Relaxed surfaces of Al5In3Mg4S16 (P-1)

Miller indices refer to the conventional cell with roughly a = 12.7 Å, b = 7.5 Å, c = 6.0 Å, alpha = 90.0°, beta = 90.0°, gamma = 90.0°. A slab's termination, or an adsorbate's site, needn't be the most stable one. Unless it was free, the lattice is the bulk crystal's, which may come from another functional.

A (100) slab (5 Al, 3 In, 4 Mg and 16 S atoms), relaxed in r2SCAN+rVV10 with the first 11 atoms held:
28
Lattice="6.0376 0 0 -0.0073 7.4695 0 0 0 26.6165" pbc="T T F"
S 1.404 1.833 11.083
S 1.645 5.568 11.406
Al 5.463 5.568 11.372
S 4.496 3.785 12.335
S 4.479 7.359 12.318
Mg 5.984 1.821 13.191
Mg 2.974 5.59 13.619
S 1.545 3.579 14.441
S 1.408 0.012 14.531
S 4.711 1.748 15.436
Al 2.472 1.777 15.423
S 1.613 0.121 7.968
S 1.619 3.545 7.977
Mg 0.531 5.565 8.213
S 4.391 1.836 8.875
Al 0.545 1.834 8.954
S 4.485 5.566 9.294
In 3.042 0.068 10.162
In 3.044 3.596 10.18
S 4.668 5.687 15.588
In 0.166 3.855 16.603
Al 0.118 7.34 16.564
S 1.47 1.746 17.472
S 1.494 5.734 17.697
Al 3.699 5.657 17.653
Mg 3.763 1.861 18.143
S 4.857 7.339 18.571
S 4.674 3.921 18.691

A (121) slab (20 Al, 12 In, 16 Mg and 64 S atoms), relaxed in r2SCAN+rVV10:
112
Lattice="14.0388 0 0 -5.1771 13.2279 0 0 0 27.0633" pbc="T T F"
S 6.013 12.302 7.106
S 5.628 3.781 7.44
S 3.178 6.744 7.604
S 2.715 10.652 7.674
S 0.152 4.603 8.085
S -2.06 11.123 8.291
S -0.374 8.202 8.474
Al 4.376 11.987 8.474
Mg 0.415 10.456 8.552
Mg 7.341 11.07 8.649
Al 4.564 5.322 8.702
S 2.557 1.624 8.753
In 3.927 8.768 8.84
Al 12.161 4.656 8.854
In 6.912 2.53 9.015
In 0.126 2.247 9.09
S 11.577 2.581 9.111
Al -2.365 8.99 9.144
S 9.094 9.095 9.154
S 10.897 6.392 9.329
Mg 1.28 6.425 9.432
Al -2.999 12.771 9.499
S 8.54 0.584 9.633
S 8.746 12.856 9.614
S 5.943 6.888 9.694
Mg 8.387 6.55 9.912
S 5.359 10.549 10.059
S 8.392 4.041 10.401
S 3.243 4.733 10.498
S 2.609 8.148 10.914
S 0.57 11.278 10.871
S 5.544 1.914 11.072
Mg 10.164 2.187 11.194
Mg 3.001 2.278 11.24
Al 9.412 9.221 11.387
S -2.357 9.166 11.455
S 0.458 2.378 11.62
S -0.049 6.085 11.785
In 4.491 6.536 11.843
S -2.71 12.893 11.761
In 1.986 13.213 11.832
In -2.561 6.587 11.966
Al -5.111 13.206 11.976
Al 7.061 3.307 12.091
Al 1.856 9.878 12.092
S 11.623 0.282 12.167
S 8.955 7.183 12.248
S 8.409 10.873 12.482
Mg 5.821 10.94 12.611
Al -0.513 4.082 12.689
S 11.249 4.087 12.678
Mg -1.204 11.055 12.752
S 3.345 11.342 12.993
S 8.384 1.848 13.147
S 6.052 4.937 13.176
S 5.722 8.424 13.225
S 0.571 9.313 13.839
S 3.087 2.662 13.916
S 0.242 12.8 13.887
S 2.948 6.396 14.07
Mg 7.498 6.682 14.312
S 0.221 0.423 14.385
Al 11.983 0.428 14.374
Mg 0.473 6.798 14.452
S -2.116 6.865 14.581
S -2.662 10.554 14.815
S -0.153 4.228 14.896
Al 4.41 1.202 14.973
Al 4.437 7.86 14.971
Al 11.405 4.531 15.087
In 8.854 11.151 15.097
In 4.308 4.525 15.231
In 1.802 11.202 15.22
S 9.004 4.845 15.302
S 6.343 11.653 15.278
S 11.013 2.132 15.443
S 8.65 8.572 15.608
Al -3.118 8.516 15.676
Mg 8.47 2.232 15.823
Mg 1.307 2.323 15.869
S 5.927 2.595 15.991
S 3.685 9.59 16.149
S 5.724 6.46 16.192
S 3.051 13.005 16.566
S 3.078 0.469 16.662
S 0.935 7.188 17.005
Mg -2.093 11.187 17.151
S 2.93 3.926 17.43
S 11.586 4.882 17.45
S 0.35 10.849 17.369
Al 9.292 4.967 17.564
Mg 5.013 11.313 17.631
S 9.435 11.345 17.734
S -2.801 8.643 17.91
Al 8.658 8.747 17.919
S -0.106 1.928 17.953
In 4.559 1.98 18.048
In 11.344 2.262 17.973
In 2.367 8.97 18.223
Al 8.171 13.082 18.209
S 8.913 2.885 18.31
Mg -1.048 6.667 18.414
Al 1.73 12.416 18.362
Mg 5.878 7.282 18.512
Al 1.918 5.75 18.589
S 6.668 9.536 18.589
S 8.354 6.615 18.772
S 6.141 13.134 18.979
S 3.578 7.085 19.389
S 3.116 10.993 19.459
S 5.843 0.729 19.623
S 0.28 5.435 19.957

A (2-10) slab (15 Al, 9 In, 12 Mg and 48 S atoms), relaxed in r2SCAN+rVV10 with the first 34 atoms held:
84
Lattice="6.0376 0 0 -0.0515 19.6651 0 0 0 28.5121" pbc="T T F"
S 1.39 12.029 11.605
S 1.404 2.122 11.69
S 4.445 19.489 11.996
S 4.427 9.643 12.089
Mg 2.923 17.281 12.182
Mg -0.012 7.494 12.27
S 1.349 15.248 12.708
S 1.485 5.455 12.853
S 4.652 13.339 13.138
Al 2.414 13.325 13.168
Al 0.501 3.477 13.287
S 4.319 3.499 13.313
In 2.982 1.281 13.585
In 5.975 11.113 13.585
S 1.594 18.728 13.858
Al 5.411 18.75 13.883
S 1.261 8.888 14.032
Al 3.499 8.901 14.003
S 4.428 16.771 14.318
S 4.563 6.978 14.462
Mg 5.925 14.733 14.9
Mg 2.99 4.946 14.988
S 1.486 12.584 15.081
S 1.468 2.738 15.174
S 4.56 0.439 15.48
S 4.523 10.198 15.565
Al 5.972 8.263 15.998
In 2.927 18.095 15.998
S 1.382 6.328 16.431
S 1.345 16.086 16.516
S 4.438 13.787 16.822
S 4.42 3.941 16.915
Mg 2.916 11.579 17.008
Mg 6.018 1.792 17.096
S 4.423 5.383 7.181
S 4.527 15.127 7.261
S 1.636 1.34 7.843
Mg 3.038 3.317 7.84
S 1.371 11.181 7.814
Mg 5.968 13.115 7.919
S 4.173 9.276 8.104
S 4.808 19.016 8.09
Al 0.204 9.597 8.681
Al 2.748 19.39 8.658
In 3.223 7.059 8.784
In 5.751 16.8 8.832
S 1.64 4.942 9.037
Al 5.472 4.792 9.075
Al 3.509 14.538 9.186
S 1.285 14.671 9.239
S 4.617 2.793 9.633
S 4.479 12.609 9.789
Mg 0.015 0.693 10.063
S 1.398 8.423 10.123
Mg 2.948 10.57 10.114
S 1.546 18.195 10.075
S 4.584 6.155 10.677
S 4.492 15.854 10.771
In 2.969 4.151 11.259
Al 5.998 13.956 11.291
S 1.423 9.562 17.391
S 1.329 19.432 17.527
Al 2.426 7.601 17.992
S 4.667 7.657 17.974
Al 0.4 17.415 18.1
S 4.221 17.465 18.162
In 5.948 5.478 18.593
S 1.49 13.073 18.572
In 2.9 15.294 18.629
S 1.352 3.254 18.661
Al 5.305 13.003 18.754
Al 3.579 3.156 18.869
S 4.468 10.921 18.979
S 4.486 1.112 19.083
Mg 0.368 9.329 19.709
S 1.491 6.998 19.917
Mg 2.346 19.24 19.852
S 1.367 16.841 20.013
Al 0.055 2.26 20.334
S 4.724 4.187 20.529
In 2.765 12.027 20.55
S 4.284 14.092 20.479
S 1.326 0.988 21.495
S 1.311 10.538 21.604

A (011) slab (15 Al, 9 In, 12 Mg and 48 S atoms), relaxed in r2SCAN+rVV10 with the first 34 atoms held:
84
Lattice="9.6091 0 0 0.0135 12.7056 0 0 0 28.6231" pbc="T T F"
S 2.517 5.127 11.812
Al 0 0 11.94
S 7.416 1.096 11.863
In 4.811 6.353 11.94
S 2.206 11.609 12.016
S 7.105 7.579 12.067
Mg 1.463 9.372 13.069
Mg 6.286 9.801 13.097
S 8.746 10.712 13.057
S 4.001 2.101 13.165
S 8.719 4.224 13.183
S 3.925 8.516 13.154
Al 1.121 5.173 13.538
Al 5.985 1.123 13.585
S 0.454 0.937 14.164
S 0.555 7.273 14.225
In 2.905 0.018 14.286
S 5.27 5.468 14.347
In 7.717 6.371 14.286
S 5.37 11.804 14.409
Al 4.703 7.568 15.035
Al 9.448 11.618 14.987
S 1.899 4.225 15.418
S 6.714 8.517 15.389
S 1.824 10.64 15.407
S 6.687 2.029 15.516
Mg 9.147 2.94 15.475
Mg 4.361 3.369 15.504
S 8.328 5.162 16.505
Al 5.811 0.035 16.633
S 3.618 1.132 16.556
In 1.013 6.388 16.633
S 8.017 11.645 16.709
S 3.307 7.614 16.76
S 1.72 0.808 7.009
S 5.635 11.732 7.21
Al 3.526 12.453 7.755
S 2.836 4.243 8.329
S 7.949 2.114 8.394
S 7.894 8.685 8.376
Mg 5.592 9.58 8.596
S 2.868 10.419 8.64
Al 0.338 1.098 8.747
Mg 0.417 9.812 8.939
Al 4.639 5.209 9.052
In 6.71 0.135 9.309
S 8.805 5.372 9.413
S 4.396 7.334 9.422
In 1.566 5.959 9.649
S 4.212 0.892 9.66
S 9.147 11.873 9.74
Al 8.363 7.446 10.167
Al 3.737 11.507 10.45
Mg 8.26 3.26 10.727
S 5.663 4.157 10.666
S 0.881 8.192 10.707
S 0.932 1.984 10.789
Mg 3.281 2.874 10.845
S 5.767 10.715 10.798
Mg 7.315 9.351 17.714
S 0.214 1.902 17.81
S 4.847 4.429 17.795
S 4.969 10.707 17.759
S 0.065 8.519 17.922
Mg 2.374 9.743 17.851
Al 6.894 5.2 18.173
Al 2.299 1.098 18.414
S 6.242 1.066 18.897
S 6.426 7.326 18.872
In 9.017 12.415 18.867
S 1.517 5.617 19.065
S 1.757 11.776 19.206
In 3.953 6.58 19.282
Al 5.963 11.692 19.422
Mg 0.631 3.48 19.632
S 7.784 4.056 19.948
Al 0.777 7.635 19.927
Mg 5.032 3.278 19.955
S 2.763 2.334 20.207
S 2.797 8.621 20.179
S 7.717 10.727 20.233
In 7.16 6.263 21.099
S 4.861 5.386 21.417
S 9.13 7.452 21.772
